Relaxed structures from a DFT study of a free-standing (100) film of 6 cation layers cut from polar orthorhombic (Pca21) Hf0.5Zr0.5O2; polar axis c, Hf and Zr in alternate planes, 1×2 cell, bare, doped with 2 La for Hf and 1 O vacancy per 51 Å² cell

They can include metastable forms, forms that only their symmetry keeps from distorting, and reference structures, such as a clean host or a free molecule. Many lattices were held, and may come from another functional. Learned potentials proposed many of the starting structures, and made any amorphous part.

A film (10 Hf, 2 La, 47 O and 12 Zr atoms), relaxed in r2SCAN+rVV10:
71
Lattice="5.0387 0 0 0 10.1229 0 0 0 29.7" pbc="T T F"
O 2.693 1.562 7.009
O 2.699 6.637 7.023
O 0.182 4.319 7.242
O 0.172 9.367 7.245
Zr 1.412 2.808 7.889
Zr 1.411 7.871 7.905
Hf 3.894 0.42 8.176
Hf 3.901 5.485 8.18
O 2.663 4.026 8.751
O 2.65 9.095 8.776
O 5.007 1.951 9.077
O 5.012 7.015 9.103
O 2.465 1.591 9.632
O 2.471 6.654 9.65
O 4.803 4.641 9.999
O 4.806 9.698 10
Zr 3.579 3.076 10.539
Zr 3.578 8.141 10.556
Hf 1.056 0.804 10.912
Hf 1.046 5.875 10.919
O 2.267 4.323 11.407
O 2.288 9.396 11.444
O 5.031 2.342 11.856
O 5.022 7.414 11.891
O 2.535 1.919 12.251
O 2.524 6.989 12.279
O 0.194 5.033 12.707
O 0.203 10.09 12.714
Zr 1.436 3.457 13.194
Zr 1.45 8.531 13.237
Hf 3.953 1.213 13.611
Hf 3.973 6.305 13.617
O 2.737 4.739 14.068
O 2.732 9.788 14.137
O 5.015 2.754 14.547
O 5.031 7.838 14.605
O 2.464 2.317 14.876
O 2.484 7.384 14.942
O 4.803 0.381 15.421
O 4.816 5.462 15.402
Zr 3.557 3.895 15.829
Zr 3.584 8.914 15.934
Hf 1.059 1.631 16.277
Hf 1.046 6.729 16.329
O 2.336 0.111 16.844
O 2.292 5.183 16.788
O 4.998 3.162 17.175
O 0.049 8.291 17.286
O 2.501 2.785 17.442
O 2.598 7.768 17.62
O 0.179 5.887 18.134
O 0.256 0.811 18.178
Zr 1.481 4.362 18.555
Zr 1.478 9.287 18.587
Hf 3.877 2.086 18.757
Hf 3.95 7.072 19.203
O 2.618 0.639 19.54
O 2.654 5.603 19.664
O 0.091 3.36 19.779
O 2.547 3.124 19.958
O 4.992 8.8 19.999
O 2.489 8.268 20.218
O 4.832 6.27 20.958
Zr 1.292 1.978 21.179
Zr 3.581 9.813 21.281
O 4.32 1.595 21.374
La 3.754 4.318 21.48
O 1.718 0.136 22.032
La 1.057 7.802 22.03
O 1.548 3.45 22.38
O 4.063 8.534 22.691

A film (10 Hf, 2 La, 47 O and 12 Zr atoms), relaxed in r2SCAN+rVV10:
71
Lattice="5.0387 0 0 0 10.1229 0 0 0 29.6" pbc="T T F"
O 2.516 2.271 7.01
O 2.537 7.364 7.033
O 0.035 5.012 7.169
O 0.021 10.055 7.19
Zr 1.322 3.591 7.903
Zr 1.324 8.658 7.929
Hf 3.759 1.117 8.135
Hf 3.778 6.18 8.136
O 4.857 2.664 8.79
O 4.885 7.716 8.835
O 2.462 4.848 9.018
O 2.444 9.916 9.07
O 2.442 2.316 9.612
O 2.468 7.376 9.643
O 4.835 0.217 9.915
O 4.85 5.266 9.896
Zr 3.754 3.602 10.532
Zr 3.768 8.668 10.561
Hf 1.363 1.079 10.844
Hf 1.344 6.154 10.843
O 0.334 2.781 11.433
O 0.332 7.851 11.48
O 2.678 4.872 11.779
O 2.7 9.932 11.839
O 2.725 2.328 12.19
O 2.718 7.397 12.24
O 0.318 0.288 12.599
O 0.301 5.344 12.578
Zr 1.356 3.592 13.162
Zr 1.376 8.666 13.22
Hf 3.724 1.067 13.504
Hf 3.748 6.147 13.509
O 4.733 2.82 14.091
O 4.797 7.86 14.152
O 2.422 4.872 14.418
O 2.405 9.926 14.516
O 2.301 2.327 14.775
O 2.406 7.387 14.872
O 4.772 0.304 15.258
O 4.795 5.372 15.283
Zr 3.672 3.631 15.77
Zr 3.773 8.645 15.877
Hf 1.342 1.087 16.156
Hf 1.328 6.222 16.205
O 0.452 8 16.845
O 0.099 2.689 16.913
O 2.575 4.874 17.015
O 2.771 10.016 17.079
O 2.597 2.442 17.288
O 2.909 7.421 17.549
O 0.314 5.513 18.028
O 0.447 0.319 18.052
Hf 3.856 1.428 18.482
Zr 1.502 3.828 18.518
Zr 1.596 8.743 18.524
Hf 3.945 6.404 19.211
O 2.717 0.064 19.573
O 0.109 2.677 19.594
O 2.611 2.496 19.779
O 2.614 5.013 19.774
O 0.011 8.188 19.845
O 2.554 7.686 20.149
O 4.907 5.591 20.866
Zr 1.357 1.321 21.025
Zr 3.681 9.218 21.258
O 4.413 0.995 21.444
La 3.833 3.585 21.399
La 1.155 7.127 21.911
O 1.793 9.617 21.956
O 1.651 2.801 22.214
O 4.159 7.858 22.59

A film (10 Hf, 2 La, 47 O and 12 Zr atoms), relaxed in r2SCAN+rVV10:
71
Lattice="5.0387 0 0 0 10.1229 0 0 0 29.7" pbc="T T F"
O 2.693 1.54 7.007
O 2.698 6.613 7.015
O 0.181 4.298 7.242
O 0.173 9.35 7.248
Zr 1.409 2.783 7.886
Zr 1.409 7.845 7.898
Hf 3.891 0.398 8.177
Hf 3.897 5.462 8.177
O 2.66 4.001 8.746
O 2.65 9.068 8.766
O 5.001 1.934 9.08
O 5.005 6.996 9.099
O 2.457 1.567 9.631
O 2.462 6.629 9.641
O 4.79 4.625 10.002
O 4.791 9.685 10.01
Zr 3.571 3.053 10.537
Zr 3.569 8.117 10.55
Hf 1.048 0.787 10.917
Hf 1.039 5.855 10.917
O 2.255 4.298 11.4
O 2.269 9.367 11.429
O 5.022 2.329 11.864
O 5.015 7.399 11.891
O 2.53 1.898 12.252
O 2.52 6.963 12.267
O 0.198 5.022 12.712
O 0.21 10.084 12.732
Zr 1.431 3.438 13.196
Zr 1.443 8.505 13.226
Hf 3.948 1.204 13.619
Hf 3.965 6.288 13.618
O 2.746 4.708 14.057
O 2.741 9.759 14.107
O 5.012 2.747 14.566
O 5.025 7.83 14.615
O 2.455 2.299 14.88
O 2.47 7.358 14.925
O 4.794 5.453 15.402
O 4.763 0.388 15.453
Zr 3.551 3.874 15.834
Zr 3.554 8.903 15.916
Hf 1.052 1.619 16.294
Hf 1.023 6.724 16.33
O 2.244 5.142 16.749
O 2.268 0.062 16.788
O 5.011 3.177 17.218
O 5.031 8.277 17.328
O 2.539 2.735 17.456
O 2.552 7.77 17.586
O 0.151 5.864 18.1
O 0.321 0.878 18.231
Zr 1.403 4.29 18.49
Zr 1.498 9.331 18.63
Hf 3.894 2.093 18.859
Hf 3.982 7.205 19.069
O 2.779 0.552 19.488
O 2.621 5.651 19.501
O 2.475 3.172 19.948
O 5.032 3.497 19.898
O 5.037 8.781 19.979
O 2.528 8.225 20.198
O 4.749 6.261 20.863
Zr 3.588 4.624 20.951
Zr 3.629 9.76 21.33
O 4.168 1.584 21.551
La 1.409 2.159 21.76
La 1.131 7.655 22.051
O 1.774 10.03 22.123
O 2.378 4.295 22.427
O 4.203 8.458 22.693

A film (10 Hf, 2 La, 47 O and 12 Zr atoms), relaxed in r2SCAN+rVV10:
71
Lattice="5.0387 0 0 0 10.1229 0 0 0 29.6" pbc="T T F"
O 2.498 2.373 6.975
O 2.494 7.426 6.982
O 0.002 0.028 7.141
O 0.001 5.086 7.153
Zr 1.298 3.674 7.884
Zr 1.297 8.737 7.878
Hf 3.738 1.202 8.093
Hf 3.737 6.262 8.103
O 4.835 2.747 8.767
O 4.836 7.81 8.759
O 2.416 4.939 9.03
O 2.419 10 9.014
O 2.421 2.404 9.57
O 2.431 7.461 9.583
O 4.807 0.303 9.868
O 4.806 5.368 9.884
Zr 3.733 3.679 10.507
Zr 3.745 8.741 10.505
Hf 1.339 1.159 10.793
Hf 1.344 6.218 10.806
O 0.32 2.873 11.4
O 0.341 7.945 11.381
O 2.682 4.943 11.805
O 2.68 10.008 11.778
O 2.702 2.405 12.135
O 2.712 7.458 12.167
O 0.305 0.38 12.545
O 0.308 5.443 12.557
Zr 1.337 3.663 13.141
Zr 1.353 8.735 13.13
Hf 3.71 1.157 13.448
Hf 3.716 6.189 13.474
O 4.693 2.926 14.036
O 4.739 7.953 13.999
O 2.375 10.012 14.447
O 2.349 4.955 14.483
O 2.287 2.401 14.703
O 2.366 7.468 14.771
O 4.731 0.411 15.22
O 4.747 5.469 15.261
Zr 3.734 8.737 15.736
Zr 3.657 3.632 15.793
Hf 1.377 1.151 16.106
Hf 1.377 6.229 16.088
O 0.365 8.046 16.646
O 0.161 2.806 16.806
O 2.74 5.01 17.11
O 2.714 9.927 17.052
O 2.63 2.423 17.231
O 2.731 7.467 17.479
O 0.625 0.446 18
O 0.489 5.726 17.961
Zr 1.333 8.711 18.424
La 1.313 3.723 18.69
Zr 3.772 6.181 18.704
La 3.707 1.131 18.779
O 4.8 7.869 19.424
O 3.588 4.223 19.483
O 2.382 9.683 19.94
O 2.585 6.949 20.422
O 2.565 2.226 20.726
O 4.911 0.05 20.752
O 0.507 4.825 20.895
Zr 3.833 8.587 21.27
Zr 3.91 3.644 21.513
Hf 1.483 0.778 21.588
Hf 1.481 6.149 21.852
O 0.167 2.295 22.166
O 0.059 7.441 22.339
O 2.569 9.551 22.541
O 2.858 4.91 22.625

A film (10 Hf, 2 La, 47 O and 12 Zr atoms), relaxed in r2SCAN+rVV10:
71
Lattice="5.0387 0 0 0 10.1229 0 0 0 29.7" pbc="T T F"
O 2.534 2.273 7.004
O 2.528 7.329 6.991
O 0.033 4.985 7.159
O 0.038 10.053 7.164
Zr 1.33 3.579 7.897
Zr 1.332 8.636 7.894
Hf 3.777 1.103 8.119
Hf 3.77 6.163 8.11
O 4.877 2.648 8.791
O 4.867 7.71 8.776
O 2.453 4.838 9.034
O 2.458 9.899 9.027
O 2.467 2.3 9.609
O 2.452 7.363 9.589
O 4.847 0.203 9.896
O 4.839 5.266 9.884
Zr 3.776 3.586 10.528
Zr 3.763 8.646 10.518
Hf 1.372 1.065 10.825
Hf 1.365 6.127 10.815
O 0.361 2.779 11.422
O 0.346 7.838 11.414
O 2.703 4.85 11.802
O 2.702 9.91 11.795
O 2.745 2.302 12.197
O 2.724 7.373 12.163
O 0.332 0.29 12.588
O 0.319 5.333 12.556
Zr 1.376 3.57 13.164
Zr 1.368 8.646 13.156
Hf 3.753 1.057 13.511
Hf 3.733 6.113 13.46
O 4.734 7.881 14.049
O 4.769 2.802 14.078
O 2.376 4.864 14.469
O 2.422 9.919 14.462
O 2.307 7.377 14.748
O 2.379 2.315 14.794
O 4.74 5.385 15.215
O 4.812 0.298 15.347
Zr 3.735 3.6 15.795
Zr 3.685 8.604 15.786
Hf 1.357 6.136 16.104
Hf 1.42 1.11 16.184
O 0.321 2.87 16.789
O 0.155 7.75 16.863
O 2.715 4.909 17.076
O 2.754 9.892 17.05
O 2.633 7.346 17.33
O 2.741 2.472 17.369
O 0.376 5.359 17.921
O 0.86 0.705 18.221
Zr 1.43 3.643 18.483
Zr 3.776 6.225 18.588
La 3.751 1.054 18.833
La 1.292 8.656 18.759
O 3.995 8.19 19.496
O 2.534 5.056 19.625
O 5.01 2.887 19.78
O 2.43 2.586 20.258
O 4.835 5.596 20.634
O 4.972 0.116 20.777
O 1.966 7.727 21
Zr 3.643 4.001 21.225
Hf 0.981 1.674 21.355
Zr 3.661 8.832 21.506
O 2.437 0.292 21.826
Hf 1.02 6.35 21.939
O 4.862 2.878 22.401
O 2.353 4.951 22.439
O 4.694 7.626 22.709

A film (10 Hf, 2 La, 47 O and 12 Zr atoms), relaxed in r2SCAN+rVV10:
71
Lattice="5.0387 0 0 0 10.1229 0 0 0 29.5" pbc="T T F"
O 2.544 2.314 6.994
O 2.55 7.383 7.006
O 0.058 5.045 7.172
O 0.052 10.1 7.176
Zr 1.35 3.623 7.896
Zr 1.349 8.687 7.905
Hf 3.783 1.152 8.121
Hf 3.792 6.215 8.125
O 4.88 2.705 8.772
O 4.886 7.767 8.79
O 2.471 4.888 9.038
O 2.464 9.95 9.053
O 2.471 2.351 9.59
O 2.478 7.414 9.603
O 4.847 0.267 9.907
O 4.857 5.325 9.904
Zr 3.788 3.63 10.519
Zr 3.79 8.693 10.532
Hf 1.391 1.113 10.825
Hf 1.398 6.171 10.827
O 0.39 2.845 11.398
O 0.39 7.901 11.414
O 2.739 4.897 11.808
O 2.732 9.958 11.83
O 2.756 2.354 12.16
O 2.767 7.411 12.178
O 0.359 0.343 12.582
O 0.375 5.417 12.591
Zr 1.406 3.629 13.154
Zr 1.396 8.677 13.16
Hf 3.75 1.095 13.475
Hf 3.781 6.167 13.502
O 4.748 2.886 14
O 4.753 7.957 14.044
O 2.445 4.902 14.48
O 2.382 9.968 14.517
O 2.353 2.349 14.747
O 2.388 7.42 14.761
O 4.733 0.418 15.265
O 4.821 5.448 15.316
Zr 3.759 3.569 15.774
Zr 3.729 8.706 15.793
Hf 1.4 1.116 16.123
Hf 1.478 6.175 16.141
O 0.38 2.879 16.694
O 0.388 8.031 16.674
O 2.817 4.841 17.057
O 2.687 9.938 17.189
O 2.774 7.503 17.339
O 2.815 2.245 17.354
O 0.369 0.428 17.953
O 0.862 5.857 18.156
Zr 1.339 8.659 18.423
La 1.383 3.609 18.663
Zr 3.712 1.025 18.757
La 3.8 6.127 18.84
O 4.288 2.997 19.438
O 4.679 8.212 19.448
O 2.281 10.019 19.821
O 2.259 7.39 20.385
O 4.663 0.403 20.695
O 2.275 2.463 20.773
O 0.173 5.04 20.753
Zr 3.667 8.817 21.232
Zr 3.932 3.508 21.451
Hf 1.282 0.983 21.586
Hf 1.254 6.322 21.704
O 2.715 5.027 22.135
O 4.888 7.62 22.292
O 0.069 2.376 22.506
O 2.382 9.752 22.488

A film (10 Hf, 2 La, 47 O and 12 Zr atoms), relaxed in r2SCAN+rVV10:
71
Lattice="5.0387 0 0 0 10.1229 0 0 0 29.6" pbc="T T F"
O 0.001 0.172 6.98
O 2.407 2.512 7.006
O 4.784 5.11 7.073
O 2.264 7.377 7.242
Zr 1.097 3.839 7.809
Zr 1.136 8.945 7.902
Hf 3.67 1.299 7.969
Hf 3.601 6.269 8.218
O 4.829 7.755 8.744
O 2.767 9.782 8.736
O 4.91 2.669 8.775
O 2.312 4.835 9.071
O 0.233 0.081 9.719
O 2.627 2.1 9.697
O 4.779 5.197 9.774
O 2.585 7.283 10.091
Zr 3.891 8.839 10.416
Zr 3.741 3.553 10.555
Hf 1.232 5.981 10.816
Hf 1.354 1.205 11.021
O 0.111 7.642 11.443
O 0.416 3.04 11.457
O 2.782 4.858 11.749
O 2.636 9.842 11.705
O 2.691 2.306 12.376
O 0.199 0.55 12.566
O 0.756 5.583 12.796
Zr 1.404 3.64 13.413
La 1.254 8.692 13.391
La 3.708 6.214 13.567
Zr 3.722 1.104 13.809
O 4.137 8.499 14.013
O 4.727 2.983 14.187
O 2.267 0.008 14.864
O 2.258 4.854 14.864
O 2.4 2.416 15.057
O 2.266 7.426 15.218
O 4.73 0.485 15.504
O 4.73 5.451 15.503
Zr 3.702 3.715 16.089
Zr 3.614 8.767 16.078
Hf 1.361 1.171 16.423
Hf 1.329 6.132 16.461
O 0.34 2.944 16.934
O 0.228 7.948 16.884
O 2.664 9.997 17.432
O 2.71 4.921 17.462
O 2.659 2.373 17.786
O 2.575 7.425 17.85
O 0.258 0.355 18.105
O 0.268 5.396 18.174
Zr 1.229 8.737 18.741
Zr 1.275 3.65 18.773
Hf 3.67 1.085 19.062
Hf 3.659 6.156 19.082
O 4.765 2.741 19.661
O 4.75 7.816 19.659
O 2.348 4.887 20.028
O 2.345 9.938 19.995
O 2.404 2.318 20.548
O 2.417 7.367 20.611
O 4.787 0.138 20.742
O 4.781 5.206 20.787
Zr 3.709 3.649 21.516
Zr 3.712 8.712 21.515
Hf 1.273 1.043 21.615
Hf 1.278 6.094 21.655
O 0.021 2.456 22.388
O 0.025 7.531 22.399
O 2.453 4.826 22.62
O 2.46 9.926 22.594

A film (10 Hf, 2 La, 47 O and 12 Zr atoms), relaxed in r2SCAN+rVV10:
71
Lattice="5.0387 0 0 0 10.1229 0 0 0 29.7" pbc="T T F"
O 2.953 2.153 7.003
O 2.859 7.19 7.082
O 0.34 4.873 7.241
O 0.302 9.852 7.307
Zr 1.675 3.431 7.854
Zr 1.586 8.426 7.988
Hf 4.088 0.987 8.211
Hf 4.086 6.043 8.214
O 0.377 2.374 8.94
O 2.79 4.674 8.915
O 2.711 9.771 8.935
O 0.096 7.577 9.081
O 2.854 2.239 9.595
O 2.603 7.248 9.699
O 0.03 5.151 10.001
O 4.923 0.173 10.178
Zr 3.707 8.696 10.635
Hf 1.424 1.375 10.713
Zr 3.758 3.732 10.7
Hf 1.254 6.382 11.001
O 0.142 2.647 11.69
O 0.27 8.039 11.73
O 2.479 9.983 11.662
O 2.583 5.02 11.762
O 2.542 2.569 12.103
O 2.723 7.507 12.335
O 0.213 5.531 12.703
Zr 1.408 3.831 13.344
Zr 1.365 8.701 13.42
La 3.831 1.213 13.458
O 1.209 0.464 13.845
Hf 3.807 6.458 13.761
O 4.878 3.155 14.331
O 4.681 8.215 14.312
O 2.334 5.288 14.607
O 2.421 2.761 14.862
O 2.321 7.825 15.118
O 4.736 5.675 15.448
O 3.882 0.486 15.593
Zr 3.72 3.885 15.978
La 1.185 1.222 16.239
Hf 1.372 6.3 16.421
Zr 3.702 8.845 16.473
O 0.348 7.968 17
O 0.109 3.092 17.068
O 2.652 4.985 17.346
O 2.417 9.933 17.629
O 2.628 7.435 17.846
O 2.507 2.425 17.966
O 4.914 0.056 18.128
O 0.275 5.52 18.094
Zr 1.144 3.709 18.815
Zr 1.185 8.711 18.883
Hf 3.507 1.089 19.148
Hf 3.658 6.133 19.079
O 4.793 2.597 19.748
O 4.668 7.757 19.763
O 2.381 4.858 20.001
O 2.205 9.967 20.133
O 2.299 7.382 20.585
O 4.846 5.079 20.669
O 2.397 2.285 20.75
O 4.684 0.091 20.878
Zr 3.693 3.621 21.566
Hf 1.215 6.079 21.643
Zr 3.62 8.672 21.601
Hf 1.187 1.013 21.731
O 4.945 7.41 22.444
O 5.009 2.462 22.506
O 2.452 4.877 22.605
O 2.34 9.837 22.697

A film (10 Hf, 2 La, 47 O and 12 Zr atoms), relaxed in r2SCAN+rVV10:
71
Lattice="5.0387 0 0 0 10.1229 0 0 0 29.5" pbc="T T F"
O 2.587 2.292 6.989
O 2.715 7.392 7.073
O 0.022 9.919 7.104
O 0.098 4.988 7.328
Zr 1.41 8.669 7.927
Zr 1.401 3.545 7.975
Hf 3.841 1.074 8.067
Hf 3.869 6.219 8.236
O 4.919 2.591 8.862
O 2.425 10.031 8.951
O 2.473 4.941 9.056
O 0.248 7.472 9.059
O 2.441 2.367 9.564
O 2.772 7.494 9.636
O 4.901 0.075 9.72
O 4.838 5.154 10.258
Zr 3.684 3.526 10.65
Hf 1.477 6.301 10.643
Hf 1.351 1.048 10.748
Zr 3.99 8.7 10.801
O 0.126 2.526 11.601
O 2.697 9.937 11.732
O 2.314 4.828 11.835
O 0.176 7.371 11.778
O 2.529 2.341 12.12
O 2.59 7.45 12.134
O 0.299 9.973 12.166
Zr 1.434 8.683 13.316
Zr 1.453 3.56 13.37
La 3.922 1.108 13.481
La 3.879 6.145 13.509
O 4.568 3.573 13.97
O 4.697 8.321 14.202
O 2.051 4.993 14.656
O 2.171 10.023 14.68
O 2.29 2.462 14.934
O 2.331 7.489 14.974
O 4.678 0.531 15.584
O 4.604 5.635 15.636
Zr 3.698 3.767 16.008
Zr 3.705 8.767 16
Hf 1.374 1.143 16.341
Hf 1.338 6.253 16.346
O 0.312 2.981 16.798
O 0.325 8.044 16.897
O 2.669 4.956 17.324
O 2.715 10.019 17.348
O 2.662 2.414 17.655
O 2.661 7.469 17.695
O 0.351 0.437 18.104
O 0.316 5.464 18.107
Zr 1.307 3.709 18.663
Zr 1.311 8.776 18.69
Hf 3.711 1.156 18.952
Hf 3.712 6.222 18.976
O 4.753 2.849 19.536
O 4.78 7.886 19.583
O 2.383 4.96 19.905
O 2.408 10.022 19.922
O 2.407 2.402 20.431
O 2.423 7.464 20.466
O 4.824 0.219 20.676
O 4.799 5.291 20.7
Zr 3.725 3.729 21.402
Zr 3.742 8.795 21.42
Hf 1.31 1.121 21.531
Hf 1.298 6.186 21.54
O 0.043 2.542 22.275
O 0.055 7.612 22.308
O 2.47 4.917 22.502
O 2.491 9.997 22.511

A film (10 Hf, 2 La, 47 O and 12 Zr atoms), relaxed in r2SCAN+rVV10:
71
Lattice="5.0387 0 0 0 10.1229 0 0 0 29.5" pbc="T T F"
O 2.423 2.083 7.024
O 0.04 4.911 7.079
O 2.559 7.293 7.082
O 4.925 9.784 7.248
Zr 1.244 3.462 7.883
Zr 1.255 8.486 8.002
Hf 3.803 6.042 8.115
Hf 3.666 0.954 8.151
O 4.843 2.429 8.798
O 2.564 4.642 8.813
O 4.963 7.456 9.118
O 2.325 9.791 9.104
O 2.403 2.182 9.636
O 4.938 4.984 9.738
O 2.448 7.232 9.663
O 4.746 10.121 9.941
Zr 3.661 3.55 10.491
Zr 3.522 8.635 10.671
Hf 1.182 1.044 10.832
Hf 1.062 6.246 10.818
O 0.196 2.702 11.441
O 2.543 4.911 11.606
O 4.795 7.545 11.834
O 2.496 9.942 11.888
O 2.593 2.375 12.224
O 2.273 7.341 12.228
O 0.115 5.149 12.387
O 0.058 0.33 12.545
Zr 1.26 3.633 13.136
Hf 3.617 6.131 13.199
Zr 3.625 1.216 13.567
La 1.104 8.767 13.582
O 4.723 2.852 14.118
O 2.322 5.005 14.27
O 3.425 7.732 14.631
O 2.417 0.067 14.833
O 2.32 2.558 14.939
O 4.673 5.417 14.988
O 4.855 0.437 15.225
Zr 3.767 3.816 15.803
La 1.453 6.292 16.089
Zr 3.783 9.057 16.163
Hf 1.351 1.301 16.292
O 0.616 8.387 16.535
O 0.284 3.036 16.805
O 2.888 4.983 17.318
O 2.661 0.102 17.38
O 2.597 2.487 17.705
O 2.866 7.672 17.681
O 0.188 0.425 17.939
O 0.351 5.542 18.016
Zr 1.325 3.83 18.62
Zr 1.369 8.885 18.604
Hf 3.754 6.262 18.926
Hf 3.7 1.285 18.969
O 4.832 2.904 19.548
O 4.892 7.94 19.474
O 2.409 5.035 19.89
O 2.377 10.116 19.889
O 2.512 7.533 20.412
O 2.483 2.47 20.495
O 4.837 0.31 20.629
O 4.848 5.367 20.645
Zr 3.783 3.814 21.406
Zr 3.784 8.871 21.369
Hf 1.332 1.19 21.523
Hf 1.358 6.271 21.476
O 0.112 7.706 22.236
O 0.085 2.616 22.287
O 2.526 5.031 22.476
O 2.528 10.048 22.473

A film (10 Hf, 2 La, 47 O and 12 Zr atoms), relaxed in r2SCAN+rVV10:
71
Lattice="5.0387 0 0 0 10.1229 0 0 0 29.7" pbc="T T F"
O 4.871 5.538 7.022
O 4.748 0.196 7.178
O 2.218 2.6 7.199
O 2.33 7.811 7.369
Zr 1.019 4.155 7.864
Zr 1.001 9.155 8.124
Hf 3.521 1.482 8.195
Hf 3.639 6.577 8.236
O 4.771 2.932 8.738
O 2.558 5.006 8.836
O 4.92 7.889 9.216
O 2.426 10.117 9.194
O 0.005 5.339 9.61
O 4.938 0.316 9.779
O 2.548 2.396 9.945
O 2.525 7.478 10.114
Zr 3.775 3.951 10.487
Zr 3.716 9.09 10.734
Hf 1.251 1.259 10.988
Hf 1.042 6.462 10.967
O 0.038 2.766 11.484
O 2.302 4.903 11.606
O 4.582 7.635 11.941
O 2.25 9.836 11.944
O 4.81 5.098 12.126
O 4.735 0.236 12.399
O 2.236 2.256 12.661
O 1.781 6.936 12.951
Zr 1.043 3.865 13.177
Hf 3.605 6.18 13.322
La 0.917 8.886 13.686
Zr 3.528 1.208 13.773
O 4.815 2.68 14.206
O 2.539 4.765 14.365
O 4.979 5.156 14.718
O 3.752 7.594 14.832
O 2.458 10.011 15.013
O 4.909 0.336 15.334
O 2.539 2.361 15.388
Zr 3.877 3.767 15.854
La 1.503 6.252 16.046
Zr 3.867 9.001 16.386
Hf 1.374 1.166 16.527
O 0.685 8.271 16.714
O 0.235 2.841 16.962
O 2.855 4.845 17.3
O 2.66 10.084 17.594
O 2.898 7.52 17.771
O 0.291 5.42 17.886
O 0.119 0.19 18.084
O 2.443 2.296 18.133
Zr 1.195 3.76 18.723
Zr 1.385 8.687 18.749
Hf 3.76 6.083 18.966
Hf 3.674 1.094 19.206
O 4.92 7.704 19.593
O 4.896 2.646 19.73
O 2.496 4.79 19.93
O 2.369 9.887 20.096
O 2.536 7.307 20.476
O 4.988 5.077 20.556
O 4.856 0.068 20.844
O 2.645 2.159 20.889
Zr 3.906 3.58 21.544
Hf 1.41 6.03 21.526
Zr 3.808 8.61 21.515
Hf 1.384 0.911 21.762
O 0.122 7.381 22.329
O 0.19 2.418 22.48
O 2.643 4.869 22.534
O 2.542 9.699 22.678

A film (10 Hf, 2 La, 47 O and 12 Zr atoms), relaxed in r2SCAN+rVV10:
71
Lattice="5.0387 0 0 0 10.1229 0 0 0 29.5" pbc="T T F"
O 2.575 2.382 7.03
O 2.566 7.337 7.02
O 4.952 4.887 7.22
O 4.857 9.835 7.173
Zr 1.266 8.568 7.908
Zr 1.3 3.58 7.968
Hf 3.726 1.07 8.102
Hf 3.743 6.156 8.168
O 2.144 0.004 8.754
O 0.026 2.378 8.988
O 2.276 5.023 8.952
O 0.026 7.448 9.072
O 2.533 2.422 9.627
O 2.509 7.492 9.593
O 4.567 0.053 9.889
O 4.767 5.005 9.952
Hf 1.226 1.095 10.477
Hf 1.28 6.214 10.595
Zr 3.804 3.488 10.825
Zr 3.694 8.621 10.857
O 1.914 9.627 11.406
O 2.231 4.672 11.64
O 0.041 2.147 11.78
O 4.915 7.144 11.804
O 2.529 2.113 12.198
O 2.433 7.175 12.153
O 4.228 9.581 12.61
O 4.644 4.445 12.705
Zr 1.407 3.493 13.243
Hf 3.664 6.07 13.301
La 1.16 8.622 13.447
Zr 3.803 1.191 13.55
O 2.313 5.012 14.414
O 0.116 2.435 14.45
O 2.472 0.01 14.714
O 0.03 6.308 14.734
O 2.588 2.455 14.794
O 4.96 0.033 15.051
O 2.797 7.578 15.058
Hf 1.267 1.279 15.93
La 3.914 3.958 16.052
Zr 1.426 6.539 16.202
Zr 3.663 9.119 16.252
O 0.421 8.157 16.794
O 0.844 2.997 16.89
O 2.529 0.379 17.291
O 2.64 5.412 17.348
O 5.025 0.336 17.7
O 0.148 5.437 17.705
O 2.833 7.923 17.846
O 3.161 2.976 18.096
Zr 1.371 3.966 18.637
Zr 1.257 9.115 18.667
Hf 3.786 6.377 18.906
Hf 3.841 1.378 19.014
O 0.301 7.592 19.538
O 0.5 2.416 19.61
O 2.541 0.043 19.861
O 2.552 5.1 19.906
O 5.033 5.151 20.433
O 0.009 0.089 20.495
O 2.793 7.567 20.542
O 2.922 2.464 20.742
Hf 1.325 6.437 21.329
Hf 1.34 1.401 21.392
Zr 3.77 9.013 21.519
Zr 3.795 4.025 21.59
O 0.209 2.756 22.322
O 0.117 7.712 22.273
O 2.496 0.087 22.459
O 2.499 5.256 22.48
